Relaxed crystal structures

LiGaGe2N4 (I-42m), relaxed in HSE06:
{"group": "I-42m", "cell": {"a": 4.364, "c": 9.093}, "sites": [["Li", "2a", 0, 0, 0], ["Ge", "4d", 0, 0.5, 0.25], ["Ga", "2b", 0, 0, 0.5], ["N", "8i", 0.2427, 0.2427, 0.3661]]}

GaGe6As (I-42m), relaxed in HSE06:
{"group": "I-42m", "cell": {"a": 5.702, "c": 11.396}, "sites": [["As", "2a", 0, 0, 0], ["Ge", "4d", 0, 0.5, 0.25], ["Ga", "2b", 0, 0, 0.5], ["Ge", "8i", 0.2477, 0.2477, 0.3744]]}

LiGaSn2N4 (I-42m), relaxed in HSE06:
{"group": "I-42m", "cell": {"a": 4.774, "c": 9.165}, "sites": [["Li", "2a", 0, 0, 0], ["Sn", "4d", 0, 0.5, 0.25], ["Ga", "2b", 0, 0, 0.5], ["N", "8i", 0.2362, 0.2362, 0.3785]]}

ZnGa2SnN4 (I-42m), relaxed in HSE06:
{"group": "I-42m", "cell": {"a": 4.608, "c": 9.316}, "sites": [["Zn", "2a", 0, 0, 0], ["Ga", "4d", 0, 0.5, 0.25], ["Sn", "2b", 0, 0, 0.5], ["N", "8i", 0.2508, 0.2508, 0.3672]]}

LiGaGe2N4 (Pc), relaxed in HSE06:
{"group": "Pn", "cell": {"a": 6.344, "b": 5.416, "c": 5.103, "beta": 90.09}, "sites": [["Ge", "2a", 0.25, 0.3272, 0], ["Li", "2a", 0.7506, 0.3343, -0.0065], ["Ge", "2a", 0.0013, 0.8309, 0.0014], ["Ga", "2a", 0.4992, 0.8351, 0.0002], ["N", "2a", 0.2578, 0.3053, 0.3631], ["N", "2a", 0.7424, 0.3445, 0.4015], ["N", "2a", 0.983, 0.831, 0.3644], ["N", "2a", 0.5178, 0.8464, 0.3805]]}

MnGa2SnN4 (I-42m), relaxed in HSE06:
{"group": "I-42m", "cell": {"a": 4.647, "c": 9.392}, "sites": [["Mn", "2a", 0, 0, 0], ["Ga", "4d", 0, 0.5, 0.25], ["Sn", "2b", 0, 0, 0.5], ["N", "8i", 0.2459, 0.2459, 0.3651]]}

ZnGa2ZrN4 (I-42m), relaxed in r2SCAN:
{"group": "I-42m", "cell": {"a": 4.579, "c": 9.516}, "sites": [["Zn", "2a", 0, 0, 0], ["Ga", "4d", 0, 0.5, 0.25], ["Zr", "2b", 0, 0, 0.5], ["N", "8i", 0.2521, 0.2521, 0.3669]]}

ZnGa2TiN4 (I-42m), relaxed in HSE06:
{"group": "I-42m", "cell": {"a": 4.526, "c": 9.117}, "sites": [["Zn", "2a", 0, 0, 0], ["Ga", "4d", 0, 0.5, 0.25], ["Ti", "2b", 0, 0, 0.5], ["N", "8i", 0.2375, 0.2375, 0.3726]]}
